Relaxed structures from a DFT study of N on O's site in amorphous In-Ga-Zn oxide (In:Ga:Zn = 1:1:2)

They can include metastable forms and reference structures, such as a clean host or a free molecule. Learned potentials proposed many of the starting structures, and made any amorphous part.

A periodic cell (Ga18In18NO89Zn36, charge +1), relaxed in r2SCAN:
162
Lattice="12.7258 0 0 0 12.7258 0 0 0 12.7258" pbc="T T T"
Zn 6.264 10.213 0.015
In 3.5 2.27 0.113
In 6.507 5.954 0.093
O 4.397 4.13 0.231
Ga 0.68 8.775 0.242
Zn 10.787 7.183 0.256
O 12.521 1.054 0.355
O 9.922 2.497 0.387
Zn 0.742 5.521 0.576
O 7.616 7.723 0.597
O 10.009 12.221 0.569
O 12.382 10.298 0.684
O 2.356 8.401 0.753
Ga 8.323 3.168 1.049
O 12.597 7.306 1.05
In 1.034 12.143 1.012
O 7.036 1.847 1.163
O 12.223 4.227 1.312
O 2.267 1.201 1.374
Zn 3.628 9.715 1.354
Zn 10.838 1.026 1.486
Zn 8.43 11.491 1.46
O 2.525 5.529 1.58
O 9.504 9.736 1.674
O 5.661 9.726 1.823
Zn 0.427 2.424 1.898
O 5.594 5.859 2.024
Ga 8.785 8.044 2.025
Ga 4.169 4.665 2.11
O 10.246 6.847 2.17
O 2.517 11.043 2.209
Zn 10.693 4.87 2.392
Zn 2.373 7.274 2.402
In 11.225 10.602 2.535
O 5.146 12.627 2.503
O 4.395 2.767 2.598
O 8.917 4.01 2.59
Zn 3.291 0.133 2.68
Zn 6.003 1.567 2.819
In 5.716 7.776 2.841
O 0.07 11.979 2.868
Zn 12.014 7.453 2.965
O 11.58 1.735 3.051
Ga 5.832 11.075 3.126
O 3.73 8.347 3.199
O 7.614 11.531 3.181
O 1.47 2.979 3.427
O 7.692 7.87 3.44
O 12.065 9.176 3.778
O 0.997 6.864 3.915
O 10.311 11.912 3.875
Ga 3.212 2.917 4.008
O 3.463 4.809 3.995
Ga 8.008 3.719 4.141
In 1.445 10.871 4.074
O 7.168 2.061 4.225
O 11.564 4.671 4.187
In 1.022 4.804 4.197
Zn 11.948 0.241 4.419
Zn 10.962 2.783 4.496
O 2.585 12.596 4.47
Ga 8.752 11.366 4.575
O 5.382 10.393 4.733
O 6.966 4.956 4.928
O 5.554 7.385 5.03
Zn 4.465 5.811 5.27
In 7.623 6.953 5.339
In 4.021 8.848 5.279
O 9.244 3.017 5.428
O 1.949 9.347 5.379
O 8.809 9.684 5.426
O 12.634 11.375 5.571
O 3.358 2.335 5.717
Zn 10.608 5.335 5.692
Ga 1.385 7.566 5.675
O 9.65 6.878 5.763
In 11.699 9.489 5.808
Ga 7.962 1.625 5.88
O 11.957 1.771 5.922
Ga 3.136 0.517 6.047
O 8.446 12.569 6.016
O 1.252 4.574 6.233
O 3.026 7.069 6.337
O 12.494 7.658 6.525
Zn 5.727 11.12 6.476
O 4.813 0.031 6.643
N 9.755 9.625 6.597
Zn 6.434 4.06 6.656
Zn 12.723 3.29 7.013
O 4.751 4.932 6.97
O 6.689 2.185 7.069
Zn 10.744 1.207 7.21
O 4.434 9.688 7.216
In 2.959 3.758 7.289
O 11.081 4.495 7.411
O 7.466 7.498 7.431
Zn 0.304 11.916 7.382
O 2.072 12.718 7.448
Zn 9.399 7.843 7.479
O 7.967 4.804 7.631
In 8.932 11.231 7.599
Zn 11.988 6.352 7.935
Zn 6.11 8.768 7.874
O 6.962 10.534 7.875
O 11.096 12.195 7.939
Ga 5.447 1.131 7.961
O 9.24 1.972 8.035
Ga 9.432 3.832 8.11
Zn 3.725 6.502 8.11
O 1.27 2.851 8.428
In 2.9 10.373 8.366
O 4.077 2.215 8.508
O 0.847 10.381 8.495
In 6.816 5.986 8.941
O 5.234 7.39 9.004
O 3.139 4.946 9.128
O 10.472 7.241 9.075
O 0.567 6.098 9.197
O 6.343 0.264 9.286
In 2.351 1.138 9.28
Zn 8.08 1.115 9.341
O 8.845 11.921 9.561
O 3.45 11.946 9.718
Ga 10.703 12.178 9.741
O 2.882 8.722 9.779
Zn 6.87 11.188 9.786
O 9.399 4.18 9.931
Zn 4.367 3.63 9.992
O 0.588 0.284 10.127
In 1.285 4.323 10.083
O 6.11 4.344 10.072
Zn 1.516 7.371 10.245
Ga 9.713 5.958 10.349
Zn 11.271 8.584 10.301
In 0.741 10.84 10.51
O 8.008 6.659 10.558
O 11.327 10.684 10.569
O 10.729 0.998 10.663
Zn 7.7 3.618 10.838
In 4.69 8.516 10.771
O 6.691 9.541 10.836
O 2.804 2.645 10.89
O 12.55 3.252 11.144
O 0.346 8.735 11.122
O 7.729 1.647 11.236
Ga 12.443 1.452 11.257
Zn 8.136 8.367 11.495
Ga 3.736 11.804 11.522
O 1.675 5.816 11.615
O 10.777 5.726 11.793
O 10.045 8.626 11.839
Zn 9.373 0.91 12.007
O 1.981 11.462 12.041
O 4.885 6.942 12.056
O 4.406 10.207 12.134
O 4.688 0.595 12.171
Zn 11.147 3.896 12.309
Ga 6.522 0.784 12.438
Zn 3.396 5.8 12.405
Zn 10.58 10.442 12.452
O 7.833 4.454 12.596
O 7.267 11.844 12.647

A periodic cell (Ga18In18NO89Zn36, charge +1), relaxed in HSE06:
162
Lattice="12.7258 0 0 0 12.7258 0 0 0 12.7258" pbc="T T T"
Zn 6.239 10.226 0.015
In 3.482 2.246 0.074
In 6.526 5.975 0.15
Zn 10.785 7.186 0.247
Ga 0.677 8.791 0.248
O 4.373 4.081 0.264
O 12.531 1.046 0.355
O 9.913 2.504 0.381
Zn 0.754 5.535 0.591
O 7.64 7.724 0.595
O 9.998 12.23 0.56
O 12.382 10.308 0.694
O 2.34 8.418 0.782
Ga 8.315 3.165 1.043
O 12.594 7.317 1.041
In 1.047 12.154 1.026
O 7.032 1.847 1.157
O 12.216 4.239 1.306
O 2.277 1.212 1.369
Zn 3.623 9.715 1.375
Zn 10.845 1.031 1.471
Zn 8.436 11.493 1.469
O 2.539 5.537 1.576
O 9.513 9.74 1.687
O 5.657 9.723 1.834
Zn 0.422 2.443 1.909
O 5.573 5.87 2.032
Ga 8.789 8.053 2.035
Ga 4.162 4.651 2.123
O 10.239 6.849 2.156
O 2.527 11.065 2.218
Zn 10.683 4.874 2.394
Zn 2.377 7.27 2.412
In 11.238 10.593 2.54
O 5.158 12.625 2.526
O 8.904 4.007 2.58
Zn 3.307 0.151 2.683
O 4.41 2.781 2.665
Zn 6.005 1.575 2.824
In 5.711 7.775 2.864
O 0.083 11.961 2.872
O 11.588 1.728 3.044
Zn 12.007 7.449 2.957
Ga 5.838 11.071 3.136
O 3.74 8.338 3.208
O 7.618 11.522 3.194
O 1.472 3.015 3.428
O 7.685 7.847 3.434
O 12.02 9.158 3.782
O 10.321 11.917 3.849
O 0.988 6.857 3.92
Ga 3.203 2.954 4.034
O 3.444 4.838 3.999
Ga 8.009 3.708 4.133
In 1.471 10.907 4.084
O 7.198 2.046 4.22
O 11.551 4.671 4.188
In 0.997 4.809 4.224
Zn 11.955 0.235 4.413
Zn 10.975 2.776 4.49
O 2.583 12.631 4.474
Ga 8.771 11.389 4.57
O 5.369 10.395 4.737
O 6.975 4.943 4.922
O 5.556 7.388 5.039
Zn 4.434 5.832 5.289
In 7.621 6.928 5.329
In 4.023 8.851 5.277
O 1.964 9.352 5.33
O 9.25 3.031 5.418
O 8.831 9.714 5.417
O 12.644 11.353 5.573
O 3.342 2.364 5.733
Zn 10.552 5.281 5.701
O 9.643 6.859 5.74
Ga 1.387 7.59 5.657
In 11.693 9.489 5.795
Ga 7.975 1.637 5.885
O 11.938 1.768 5.926
O 8.506 12.591 6.019
Ga 3.112 0.551 6.057
O 1.241 4.57 6.241
O 3.018 7.094 6.343
O 12.516 7.695 6.535
Zn 5.683 11.127 6.485
O 4.781 0.039 6.647
N 9.756 9.637 6.568
Zn 6.42 4.062 6.655
O 6.677 2.178 7.045
Zn 12.715 3.281 7.024
O 4.731 4.928 6.967
Zn 10.717 1.172 7.195
O 4.428 9.674 7.221
In 2.941 3.769 7.3
O 2.015 0.101 7.437
O 11.07 4.49 7.419
O 7.481 7.483 7.406
Zn 9.41 7.841 7.445
Zn 0.328 11.899 7.383
O 7.967 4.793 7.625
In 8.931 11.217 7.583
Zn 6.129 8.753 7.844
O 6.965 10.531 7.848
Ga 5.438 1.136 7.949
Zn 12.007 6.365 7.929
O 11.109 12.182 7.943
O 9.229 1.971 8.029
Ga 9.427 3.825 8.118
Zn 3.737 6.516 8.125
O 1.265 2.874 8.443
In 2.929 10.273 8.441
O 4.07 2.211 8.502
O 0.899 10.392 8.526
In 6.844 5.983 8.936
O 5.277 7.383 8.999
O 3.124 4.954 9.122
O 10.484 7.258 9.062
O 0.537 6.087 9.232
O 6.334 0.251 9.259
In 2.341 1.148 9.268
Zn 8.066 1.102 9.338
O 8.846 11.909 9.532
O 3.42 11.908 9.716
Ga 10.696 12.176 9.73
O 2.934 8.609 9.77
Zn 6.872 11.174 9.758
O 9.39 4.193 9.927
Zn 4.368 3.638 9.954
O 6.12 4.329 10.017
O 0.602 0.298 10.146
In 1.278 4.322 10.084
Ga 9.733 5.968 10.325
Zn 1.503 7.344 10.288
Zn 11.284 8.597 10.303
O 8.035 6.67 10.527
In 0.73 10.881 10.521
O 11.335 10.699 10.568
O 10.732 0.987 10.66
Zn 7.688 3.631 10.844
In 4.731 8.473 10.78
O 6.691 9.539 10.84
O 2.808 2.635 10.872
O 12.555 3.245 11.145
O 0.367 8.763 11.126
O 7.715 1.643 11.231
Ga 12.438 1.451 11.262
Zn 8.148 8.36 11.487
Ga 3.727 11.784 11.516
O 1.691 5.789 11.623
O 10.767 5.732 11.783
O 10.055 8.642 11.834
Zn 9.371 0.925 12
O 4.91 6.894 12.04
O 4.394 10.181 12.111
O 1.975 11.466 12.052
O 4.684 0.575 12.162
Zn 11.157 3.906 12.301
Ga 6.516 0.78 12.442
Zn 3.414 5.76 12.415
Zn 10.59 10.454 12.456
O 7.794 4.45 12.605
O 7.252 11.844 12.67

A periodic cell (Ga18In18NO89Zn36, net moment 1 μB), relaxed in r2SCAN:
162
Lattice="12.7258 0 0 0 12.7258 0 0 0 12.7258" pbc="T T T"
In 6.579 6.001 0.048
Zn 6.284 10.154 0.02
In 3.51 2.23 0.138
Zn 10.81 7.274 0.134
O 4.386 4.102 0.208
Ga 0.681 8.815 0.19
O 12.494 1.06 0.393
O 9.924 2.478 0.431
O 9.991 12.248 0.536
Zn 0.762 5.543 0.567
O 7.629 7.797 0.577
O 2.354 8.418 0.724
O 12.372 10.296 0.741
Ga 8.315 3.158 1.043
O 12.595 7.329 0.978
In 1.017 12.129 1.035
O 7.059 1.8 1.166
O 2.298 1.132 1.392
O 12.258 4.276 1.355
Zn 3.622 9.719 1.386
O 2.56 5.541 1.548
Zn 8.451 11.543 1.507
Zn 10.783 0.97 1.625
O 9.521 9.76 1.648
Zn 0.404 2.431 1.878
O 5.668 9.718 1.853
O 5.633 5.883 1.981
Ga 8.799 8.076 2.017
Ga 4.208 4.675 2.075
O 10.252 6.891 2.099
O 2.45 10.973 2.274
Zn 10.68 4.931 2.369
Zn 2.391 7.284 2.359
O 8.895 4.076 2.549
O 4.429 2.777 2.572
In 11.213 10.6 2.596
O 5.117 12.619 2.598
Zn 3.249 0.039 2.746
Zn 6.015 1.555 2.828
Zn 12.036 7.478 2.882
In 5.746 7.771 2.879
O 0.053 12.001 2.901
O 11.592 1.89 3.068
O 3.748 8.31 3.21
Ga 5.861 11.065 3.158
O 7.626 11.562 3.24
O 1.521 3 3.349
O 7.741 7.896 3.475
O 10.247 12.248 3.492
O 1.018 6.874 3.846
O 11.925 9.114 3.849
Ga 3.243 2.928 3.979
O 3.505 4.819 3.963
Ga 8.028 3.766 4.12
In 1.03 4.807 4.124
O 7.174 2.115 4.221
O 11.558 4.819 4.187
In 1.305 10.818 4.155
Zn 11.939 0.329 4.387
Zn 10.965 2.931 4.545
Ga 8.895 11.657 4.543
O 2.484 12.528 4.513
O 5.373 10.354 4.741
O 7.011 5.026 4.915
O 5.573 7.406 5.076
Zn 4.442 5.841 5.269
In 3.982 8.84 5.285
O 9.228 3.105 5.427
In 7.663 6.98 5.388
O 1.911 9.305 5.418
O 9.363 10.187 5.527
O 12.385 11.237 5.537
Ga 1.325 7.533 5.648
O 3.353 2.3 5.677
Zn 10.977 5.832 5.697
Ga 7.976 1.729 5.914
O 11.881 1.751 5.901
O 9.713 7.235 5.871
In 11.28 9.255 5.89
Ga 3.094 0.491 6.048
O 8.695 0.036 6.054
O 1.253 4.477 6.151
O 2.978 7.045 6.326
O 12.374 7.341 6.371
Zn 5.717 11.108 6.467
O 4.788 0.01 6.612
Zn 6.431 4.115 6.63
O 4.724 4.925 6.942
Zn 10.531 1.028 7.008
O 6.618 2.236 7.027
Zn 12.679 3.25 6.987
O 4.415 9.691 7.224
In 2.941 3.729 7.258
O 11.081 4.541 7.325
Zn 0.248 11.771 7.288
O 2.011 12.674 7.431
O 7.464 7.519 7.473
In 9.075 10.886 7.499
O 7.974 4.888 7.597
Zn 9.344 7.639 7.779
O 7.018 10.468 7.762
Ga 5.427 1.13 7.914
Zn 6.053 8.749 7.881
O 11.086 12.146 7.898
O 9.191 2.015 7.955
Ga 9.443 3.867 8.03
N 10.558 9.326 8.04
Zn 11.972 6.236 8.103
Zn 3.638 6.478 8.12
O 1.24 2.856 8.417
In 2.89 10.38 8.386
O 4.026 2.168 8.467
O 0.855 10.379 8.529
In 6.751 5.932 8.97
O 5.195 7.348 8.982
O 3.176 4.878 9.123
O 0.767 6.109 9.093
O 6.335 0.237 9.207
O 10.429 6.904 9.182
In 2.31 1.119 9.257
Zn 8.089 1.067 9.252
O 8.838 11.887 9.404
Zn 6.926 11.167 9.671
O 3.433 11.945 9.737
Ga 10.658 12.235 9.683
O 2.891 8.717 9.779
O 9.33 4.087 9.89
Zn 11.121 8.897 9.944
Zn 4.356 3.541 9.989
O 6.105 4.218 9.983
In 1.323 4.31 10.087
O 0.607 0.32 10.186
Zn 1.456 7.432 10.273
Ga 9.606 5.807 10.471
In 0.724 10.894 10.524
O 10.714 1.075 10.596
O 7.906 6.595 10.643
O 11.341 10.881 10.675
Zn 7.659 3.491 10.807
In 4.688 8.509 10.764
O 6.689 9.537 10.768
O 2.81 2.607 10.899
O 0.278 8.793 11.084
O 7.735 1.545 11.204
O 12.575 3.274 11.191
Ga 12.415 1.466 11.284
Zn 8.162 8.394 11.432
Ga 3.738 11.783 11.538
O 1.672 5.832 11.599
O 10.065 8.674 11.677
O 10.617 5.636 11.948
Zn 9.42 0.928 11.999
O 4.906 6.905 12.003
O 4.424 10.186 12.148
O 1.99 11.427 12.078
O 4.708 0.565 12.181
Ga 6.547 0.728 12.441
Zn 11.178 3.854 12.401
Zn 3.414 5.768 12.363
O 7.756 4.376 12.55
Zn 10.576 10.458 12.465
O 7.254 11.788 12.708

A periodic cell (Ga18In18NO89Zn36, net moment 1 μB), relaxed in HSE06:
162
Lattice="12.7258 0 0 0 12.7258 0 0 0 12.7258" pbc="T T T"
Zn 6.254 10.186 0.02
O 7.244 11.799 0.004
In 3.49 2.208 0.097
In 6.588 6.01 0.092
Zn 10.807 7.273 0.134
O 4.362 4.059 0.236
Ga 0.681 8.832 0.198
O 12.509 1.06 0.395
O 9.915 2.486 0.421
O 9.984 12.254 0.529
Zn 0.773 5.558 0.578
O 7.65 7.78 0.581
O 2.341 8.43 0.75
O 12.375 10.309 0.75
Ga 8.31 3.16 1.04
O 12.593 7.343 0.972
In 1.031 12.141 1.048
O 7.052 1.81 1.156
O 12.249 4.286 1.34
O 2.316 1.134 1.382
Zn 3.617 9.715 1.411
O 2.571 5.548 1.545
Zn 8.461 11.535 1.514
Zn 10.793 0.977 1.598
O 9.532 9.758 1.66
Zn 0.386 2.457 1.89
O 5.665 9.715 1.86
O 5.612 5.888 1.986
Ga 8.803 8.081 2.027
Ga 4.199 4.66 2.086
O 10.248 6.893 2.096
O 2.454 10.991 2.28
Zn 10.673 4.933 2.367
Zn 2.396 7.28 2.37
O 8.888 4.07 2.547
O 4.437 2.793 2.628
In 11.226 10.593 2.601
O 5.133 12.611 2.615
Zn 3.268 0.049 2.744
Zn 6.007 1.563 2.819
Zn 12.032 7.48 2.877
In 5.739 7.767 2.888
O 0.061 11.991 2.904
O 11.581 1.884 3.061
O 3.758 8.308 3.213
Ga 5.871 11.057 3.168
O 1.52 3.026 3.348
O 7.636 11.54 3.252
O 7.728 7.888 3.467
O 10.258 12.224 3.497
O 1.012 6.864 3.847
O 11.888 9.102 3.851
Ga 3.233 2.955 4.001
O 3.481 4.84 3.968
Ga 8.026 3.762 4.118
In 1.022 4.81 4.147
O 7.176 2.116 4.209
O 11.559 4.812 4.18
In 1.328 10.853 4.164
Zn 11.937 0.33 4.375
Zn 10.962 2.925 4.545
Ga 8.905 11.649 4.546
O 2.493 12.553 4.514
O 5.368 10.352 4.747
O 7.026 5.025 4.918
O 5.568 7.406 5.07
Zn 4.417 5.854 5.282
In 3.986 8.842 5.279
O 9.22 3.094 5.418
In 7.658 6.974 5.372
O 1.925 9.305 5.368
O 9.376 10.193 5.54
O 12.409 11.213 5.544
Ga 1.325 7.551 5.631
O 3.339 2.322 5.689
Zn 10.97 5.816 5.694
O 9.703 7.212 5.847
Ga 7.965 1.725 5.893
O 11.866 1.748 5.898
In 11.288 9.269 5.883
O 8.7 0.042 6.043
Ga 3.076 0.519 6.056
O 1.245 4.472 6.158
O 2.969 7.066 6.331
O 12.379 7.357 6.364
Zn 5.689 11.113 6.477
O 4.762 0.015 6.618
Zn 6.426 4.118 6.632
O 4.708 4.918 6.938
Zn 10.51 1.017 7.001
O 6.614 2.228 7.007
Zn 12.675 3.238 6.993
O 4.409 9.678 7.227
In 2.927 3.736 7.266
O 11.072 4.544 7.325
Zn 0.264 11.779 7.294
O 1.961 0.044 7.418
O 7.467 7.508 7.443
In 9.073 10.874 7.499
O 7.97 4.882 7.609
Zn 9.346 7.579 7.747
O 7.021 10.463 7.751
Ga 5.422 1.135 7.903
Zn 6.067 8.736 7.857
O 11.094 12.149 7.897
O 9.192 2.02 7.965
Ga 9.439 3.864 8.035
N 10.577 9.353 8.028
Zn 11.987 6.243 8.087
Zn 3.656 6.488 8.129
O 1.238 2.872 8.427
In 2.917 10.297 8.45
O 4.022 2.165 8.462
O 0.901 10.397 8.546
In 6.77 5.93 8.979
O 5.23 7.344 8.985
O 3.161 4.883 9.112
O 0.732 6.098 9.139
O 6.329 0.231 9.184
In 2.301 1.126 9.243
Zn 8.081 1.06 9.246
O 10.44 6.924 9.171
O 8.841 11.883 9.388
Zn 6.931 11.16 9.652
O 3.412 11.915 9.732
Ga 10.657 12.232 9.672
O 2.935 8.629 9.773
O 9.329 4.101 9.889
Zn 11.12 8.895 9.95
Zn 4.354 3.547 9.954
O 6.108 4.219 9.965
In 1.318 4.308 10.087
O 0.623 0.329 10.2
Zn 1.451 7.41 10.312
Ga 9.624 5.819 10.452
In 0.718 10.92 10.529
O 10.723 1.056 10.602
O 7.931 6.605 10.618
O 11.347 10.884 10.663
Zn 7.656 3.51 10.816
In 4.722 8.477 10.776
O 6.687 9.539 10.78
O 2.811 2.598 10.88
O 0.307 8.818 11.092
O 7.722 1.549 11.198
O 12.58 3.265 11.186
Ga 12.417 1.463 11.288
Zn 8.165 8.387 11.438
Ga 3.726 11.771 11.531
O 1.69 5.808 11.607
O 10.069 8.685 11.679
O 10.611 5.642 11.938
Zn 9.413 0.939 11.991
O 4.929 6.871 11.994
O 4.408 10.169 12.127
O 1.98 11.438 12.082
O 4.704 0.551 12.168
Ga 6.542 0.733 12.441
Zn 11.182 3.862 12.384
Zn 3.43 5.74 12.376
Zn 10.591 10.468 12.464
O 7.732 4.382 12.563

A periodic cell (Ga18In18O90Zn36), relaxed in r2SCAN:
162
Lattice="12.7258 0 0 0 12.7258 0 0 0 12.7258" pbc="T T T"
Zn 6.279 10.166 0.016
In 3.511 2.228 0.137
In 6.572 5.995 0.056
Zn 10.807 7.277 0.148
O 4.377 4.104 0.215
Ga 0.686 8.808 0.189
O 12.501 1.055 0.393
O 9.924 2.468 0.426
O 10.002 12.231 0.519
Zn 0.763 5.542 0.568
O 7.623 7.786 0.591
O 2.357 8.416 0.734
O 12.373 10.298 0.72
Ga 8.319 3.155 1.042
O 12.597 7.326 0.982
In 1.025 12.125 1.033
O 7.057 1.8 1.163
O 2.301 1.132 1.396
O 12.263 4.269 1.353
Zn 3.625 9.72 1.388
Zn 8.455 11.529 1.491
Zn 10.787 0.964 1.614
O 2.554 5.547 1.56
O 9.514 9.755 1.658
Zn 0.411 2.43 1.883
O 5.669 9.722 1.852
O 5.624 5.884 1.987
Ga 8.798 8.072 2.027
Ga 4.202 4.675 2.082
O 10.255 6.892 2.111
O 2.448 10.969 2.275
Zn 10.69 4.933 2.366
Zn 2.393 7.291 2.374
O 8.907 4.074 2.545
O 4.431 2.78 2.58
In 11.213 10.601 2.574
O 5.111 12.622 2.609
Zn 3.243 0.035 2.756
Zn 6.017 1.556 2.829
Zn 12.042 7.474 2.886
In 5.75 7.773 2.886
O 0.053 11.998 2.898
O 11.594 1.888 3.058
O 3.754 8.315 3.221
Ga 5.862 11.068 3.159
O 7.627 11.569 3.224
O 1.52 3.004 3.357
O 7.741 7.896 3.485
O 10.249 12.253 3.473
O 11.941 9.123 3.828
O 1.022 6.891 3.872
Ga 3.243 2.922 3.986
O 3.499 4.817 3.973
Ga 8.038 3.77 4.116
In 1.052 4.821 4.13
O 7.187 2.118 4.214
O 11.575 4.832 4.187
In 1.29 10.808 4.157
Zn 11.935 0.331 4.379
Zn 10.979 2.943 4.527
Ga 8.896 11.667 4.523
O 2.467 12.524 4.517
O 5.391 10.356 4.746
O 7.016 5.026 4.91
O 5.578 7.405 5.085
Zn 4.436 5.85 5.271
In 3.998 8.848 5.295
O 9.243 3.11 5.421
In 7.674 6.974 5.398
O 1.93 9.326 5.437
O 9.364 10.2 5.52
O 12.359 11.212 5.54
O 3.348 2.289 5.682
Zn 10.971 5.833 5.698
Ga 1.326 7.562 5.672
O 9.732 7.248 5.844
Ga 7.986 1.737 5.91
O 11.907 1.776 5.881
In 11.234 9.233 5.856
O 8.698 0.043 6.036
Ga 3.095 0.476 6.048
O 1.264 4.496 6.159
O 2.98 7.057 6.338
O 12.37 7.407 6.405
Zn 5.749 11.108 6.474
O 4.792 -0.001 6.608
Zn 6.428 4.113 6.623
O 4.721 4.921 6.936
Zn 10.575 1.105 7.028
O 6.619 2.233 7.017
Zn 12.693 3.271 6.982
O 4.44 9.698 7.235
In 2.947 3.723 7.261
O 11.084 4.562 7.329
Zn 0.239 11.751 7.284
O 2.016 12.643 7.432
O 7.479 7.506 7.479
In 9.123 10.976 7.471
O 7.97 4.882 7.586
O 7.071 10.464 7.748
Zn 9.362 7.705 7.778
Ga 5.432 1.124 7.907
Zn 6.082 8.751 7.88
O 11.1 12.21 7.886
O 9.191 2.033 7.955
Ga 9.443 3.885 8.03
O 10.432 9.353 7.973
Zn 11.969 6.251 8.119
Zn 3.65 6.472 8.123
O 1.244 2.848 8.414
In 2.888 10.383 8.368
O 4.031 2.157 8.468
O 0.847 10.353 8.518
In 6.771 5.938 8.969
O 5.205 7.35 8.98
O 3.187 4.871 9.126
O 0.784 6.101 9.08
O 6.349 0.227 9.191
O 10.472 6.963 9.231
In 2.309 1.107 9.254
Zn 8.095 1.07 9.252
O 8.86 11.896 9.402
Zn 6.953 11.156 9.654
O 3.432 11.941 9.733
Ga 10.686 12.235 9.673
O 2.89 8.726 9.777
O 9.345 4.115 9.886
Zn 11.081 8.856 9.938
Zn 4.368 3.534 9.985
O 6.116 4.22 9.978
In 1.332 4.305 10.086
O 0.601 0.299 10.183
Zn 1.464 7.426 10.264
Ga 9.634 5.832 10.478
In 0.73 10.864 10.517
O 10.726 1.059 10.609
O 7.921 6.598 10.645
O 11.334 10.819 10.606
Zn 7.676 3.506 10.804
In 4.69 8.51 10.756
O 6.691 9.539 10.766
O 2.813 2.599 10.896
O 0.284 8.775 11.085
O 7.737 1.554 11.197
O 12.58 3.268 11.187
Ga 12.427 1.459 11.286
Zn 8.148 8.39 11.45
Ga 3.738 11.78 11.532
O 1.673 5.828 11.599
O 10.05 8.675 11.696
Zn 9.415 0.919 11.994
O 10.614 5.631 11.973
O 4.907 6.905 12
O 4.422 10.184 12.147
O 1.989 11.423 12.071
O 4.708 0.563 12.177
Ga 6.547 0.734 12.434
Zn 11.183 3.845 12.401
Zn 3.412 5.776 12.371
Zn 10.586 10.459 12.435
O 7.752 4.373 12.554
O 7.258 11.794 12.697

A periodic cell (Ga18In18NO89Zn36, charge -1), relaxed in r2SCAN:
162
Lattice="12.7258 0 0 0 12.7258 0 0 0 12.7258" pbc="T T T"
In 6.595 6.009 0.008
Zn 6.257 10.128 0.03
In 3.494 2.195 0.133
Zn 10.806 7.298 0.099
O 7.194 11.768 0.083
O 4.355 4.064 0.229
Ga 0.686 8.87 0.286
O 12.469 1.062 0.396
O 9.912 2.455 0.444
O 9.973 12.24 0.385
Zn 0.747 5.585 0.578
O 7.6 7.831 0.557
O 2.334 8.431 0.847
O 12.35 10.343 0.807
Ga 8.299 3.131 1.044
O 12.57 7.349 0.978
In 0.965 12.14 1.092
O 7.019 1.789 1.18
O 2.238 1.184 1.43
O 12.266 4.304 1.353
Zn 3.58 9.707 1.536
O 2.539 5.503 1.574
O 9.524 9.759 1.642
Zn 8.495 11.604 1.554
Zn 10.762 0.903 1.67
Zn 0.416 2.512 1.772
O 5.588 9.732 1.872
O 5.622 5.872 1.953
Ga 8.783 8.097 2.004
Ga 4.21 4.661 2.087
O 10.236 6.905 2.088
Zn 10.668 4.96 2.37
Zn 2.371 7.234 2.424
O 2.404 10.996 2.409
O 8.9 4.066 2.531
O 4.429 2.797 2.64
In 11.17 10.648 2.667
O 4.981 12.661 2.748
Zn 3.126 0.084 2.844
Zn 6.012 1.532 2.872
Zn 12.012 7.492 2.888
In 5.718 7.747 2.878
O 11.67 1.955 3.01
O 12.723 12.087 2.98
O 9.984 12.308 3.086
O 3.734 8.274 3.245
Ga 5.773 11.078 3.181
O 7.505 11.59 3.256
O 7.707 7.879 3.444
O 1.464 2.869 3.497
O 11.999 9.147 3.819
O 0.997 6.852 3.877
Ga 3.249 2.959 4.042
O 3.453 4.842 3.994
Ga 8.037 3.734 4.097
In 1.01 4.78 4.147
Zn 0.226 0.979 4.234
O 7.229 2.069 4.231
O 11.564 4.816 4.172
In 1.159 10.744 4.213
Ga 8.891 11.742 4.435
Zn 10.954 2.91 4.487
O 2.089 0.057 4.556
O 5.248 10.378 4.758
O 6.99 4.975 4.872
O 5.559 7.369 5.068
In 7.66 6.918 5.347
In 3.982 8.797 5.326
O 9.425 10.254 5.337
O 9.27 3.129 5.394
Zn 4.39 5.84 5.368
O 1.936 9.261 5.438
O 3.353 2.334 5.738
Zn 10.959 5.784 5.719
Ga 1.319 7.495 5.697
O 12.408 11.012 5.679
O 12.05 1.88 5.839
O 9.691 7.167 5.774
In 11.252 9.21 5.926
O 8.832 0.072 5.982
Ga 8.061 1.745 5.961
Ga 2.988 0.545 6.084
O 1.29 4.544 6.178
O 2.968 7.03 6.423
O 12.361 7.304 6.393
Zn 5.678 11.112 6.476
Zn 6.437 4.046 6.577
O 4.678 12.716 6.581
Zn 10.672 1.076 6.882
O 6.615 2.166 6.998
Zn 12.709 3.341 7.03
O 4.779 4.868 6.964
In 2.969 3.813 7.312
O 4.437 9.668 7.268
Zn 0.237 11.701 7.35
O 11.086 4.532 7.355
O 7.438 7.42 7.421
In 9.15 10.943 7.379
O 1.938 12.719 7.466
O 7.956 4.792 7.59
Zn 9.312 7.741 7.722
O 7.061 10.471 7.665
Ga 5.383 1.106 7.872
O 9.213 1.999 7.854
Zn 6.125 8.734 7.855
N 10.392 9.336 7.938
O 11.165 12.292 7.901
Ga 9.457 3.851 8.049
Zn 11.902 6.3 8.157
O 1.262 2.898 8.447
Zn 3.438 6.729 8.375
In 2.888 10.271 8.432
O 4.021 2.162 8.489
O 0.882 10.344 8.615
In 6.729 5.883 8.913
O 5.261 7.363 8.994
O 6.319 0.201 9.136
O 0.734 6.117 9.111
Zn 8.071 1.064 9.181
O 3.181 4.942 9.172
O 10.344 6.835 9.194
In 2.301 1.122 9.272
O 8.843 11.931 9.335
O 2.925 8.423 9.619
Zn 6.977 11.138 9.586
Ga 10.653 12.275 9.648
Zn 10.857 9.012 9.793
O 3.383 11.873 9.761
O 9.314 4.029 9.911
Zn 4.342 3.55 10
O 6.089 4.205 9.993
In 1.313 4.324 10.105
O 0.631 0.335 10.247
Zn 1.327 7.427 10.357
Ga 9.566 5.77 10.478
O 10.716 1.127 10.553
In 0.697 10.926 10.588
O 11.317 10.895 10.636
O 7.847 6.546 10.672
In 4.722 8.473 10.743
O 6.71 9.552 10.744
Zn 7.629 3.457 10.808
O 2.804 2.604 10.908
O 7.698 1.507 11.178
O 12.577 3.292 11.236
O 0.388 8.874 11.196
Ga 12.392 1.481 11.297
Zn 8.155 8.376 11.395
O 1.661 5.833 11.625
O 10.06 8.69 11.628
Ga 3.725 11.741 11.559
Zn 9.416 0.946 11.951
O 10.533 5.621 11.998
O 4.881 6.885 12.013
O 4.402 10.117 12.099
O 4.688 0.527 12.202
O 1.99 11.44 12.162
Zn 11.14 3.851 12.416
Zn 3.408 5.736 12.378
Ga 6.541 0.7 12.451
Zn 10.558 10.467 12.452
O 7.712 4.335 12.555
